Relaxed crystal structures

Na5Cr(PO4)2F2 (P-3), relaxed in r2SCAN+U:
{"group": "P-3", "cell": {"a": 10.545, "c": 6.651}, "sites": [["Na", "1a", 0, 0, 0], ["Na", "1b", 0, 0, 0.5], ["Na", "2d", "1/3", "2/3", 0.0731], ["Na", "2d", "1/3", "2/3", 0.5081], ["Na", "3e", 0.5, 0, 0], ["Na", "6g", 0.1427, 0.3152, 0.2611], ["Cr", "3f", 0.5, 0, 0.5], ["P", "6g", 0.1832, 0.369, 0.7511], ["O", "6g", 0.0735, 0.6519, 0.7128], ["O", "6g", 0.0932, 0.2012, 0.7445], ["O", "6g", 0.1374, 0.434, 0.5741], ["O", "6g", 0.1711, 0.4311, 0.9521], ["F", "6g", 0.1404, 0.6236, 0.2983]]}

Li3CrO2F2 (R-3m), relaxed in r2SCAN+U:
{"group": "R-3m", "cell": {"a": 2.876, "c": 28.159}, "sites": [["Cr", "3a", 0, 0, 0], ["Li", "3b", 0, 0, 0.5], ["Li", "6c", 0, 0, 0.2477], ["F", "6c", 0, 0, 0.1261], ["O", "6c", 0, 0, 0.3723]]}

Li6CoCrO4F4 (P2/m), relaxed in r2SCAN+U:
{"group": "P2/m", "cell": {"a": 4.933, "b": 2.84, "c": 9.484, "beta": 99.92}, "sites": [["Cr", "1a", 0, 0, 0], ["Co", "1e", 0.5, 0.5, 0], ["O", "2m", 0.3774, 0, 0.1122], ["O", "2n", 0.8643, 0.5, 0.1155], ["Li", "2m", 0.7484, 0, 0.2524], ["Li", "2n", 0.2555, 0.5, 0.2571], ["F", "2m", 0.1266, 0, 0.3765], ["F", "2n", 0.625, 0.5, 0.3778], ["Li", "1g", 0.5, 0, 0.5], ["Li", "1f", 0, 0.5, 0.5]]}

Li5Ni2CrO4F4 (C2/m), relaxed in r2SCAN+U:
{"group": "C2/m", "cell": {"a": 9.61, "b": 2.918, "c": 9.98, "beta": 100.31}, "sites": [["Cr", "2a", 0, 0, 0], ["O", "4i", 0.381, 0, 0.0609], ["Ni", "4i", 0.7506, 0, 0.1308], ["O", "4i", 0.127, 0, 0.1818], ["Li", "4i", 0.5144, 0, 0.2555], ["F", "4i", 0.8791, 0, 0.3204], ["Li", "4i", 0.2457, 0, 0.3774], ["F", "4i", 0.6267, 0, 0.4407], ["Li", "2c", 0, 0, 0.5]]}

Li6AlCrO4F4 (P2/m), relaxed in r2SCAN+U:
{"group": "P2/m", "cell": {"a": 4.95, "b": 2.832, "c": 9.494, "beta": 99.96}, "sites": [["Cr", "1a", 0, 0, 0], ["Al", "1e", 0.5, 0.5, 0], ["O", "2m", 0.3785, 0, 0.1109], ["O", "2n", 0.8582, 0.5, 0.1139], ["Li", "2m", 0.7501, 0, 0.255], ["Li", "2n", 0.2529, 0.5, 0.2551], ["F", "2m", 0.1256, 0, 0.3764], ["F", "2n", 0.6253, 0.5, 0.3781], ["Li", "1g", 0.5, 0, 0.5], ["Li", "1f", 0, 0.5, 0.5]]}

Li6AlCrO4F4 (P2/c), relaxed in r2SCAN+U:
{"group": "P2/c", "cell": {"a": 9.496, "b": 5.704, "c": 4.913, "beta": 99.96}, "sites": [["Cr", "2e", 0, 0.1239, 0.25], ["Al", "2e", 0, 0.6217, 0.25], ["O", "4g", 0.1142, 0.1353, 0.6294], ["O", "4g", 0.1105, 0.6182, 0.6143], ["Li", "4g", 0.2552, 0.1271, 0.002], ["Li", "4g", 0.255, 0.6243, 0.0015], ["F", "4g", 0.3766, 0.125, 0.3753], ["F", "4g", 0.378, 0.6246, 0.3766], ["Li", "2f", 0.5, 0.8747, 0.25], ["Li", "2f", 0.5, 0.3755, 0.25]]}

Li6AlCrO4F4 (R3m), relaxed in r2SCAN+U:
{"group": "R3m", "cell": {"a": 2.838, "c": 56.227}, "sites": [["Cr", "3a", 0, 0, 0], ["O", "3a", 0, 0, 0.6865], ["Li", "3a", 0, 0, 0.3764], ["O", "3a", 0, 0, 0.067], ["Al", "3a", 0, 0, 0.7516], ["O", "3a", 0, 0, 0.4362], ["Li", "3a", 0, 0, 0.1269], ["F", "3a", 0, 0, 0.8139], ["Li", "3a", 0, 0, 0.501], ["F", "3a", 0, 0, 0.1881], ["Li", "3a", 0, 0, 0.8752], ["F", "3a", 0, 0, 0.5623], ["Li", "3a", 0, 0, 0.2494], ["F", "3a", 0, 0, 0.9365], ["Li", "3a", 0, 0, 0.6235], ["O", "3a", 0, 0, 0.3135]]}
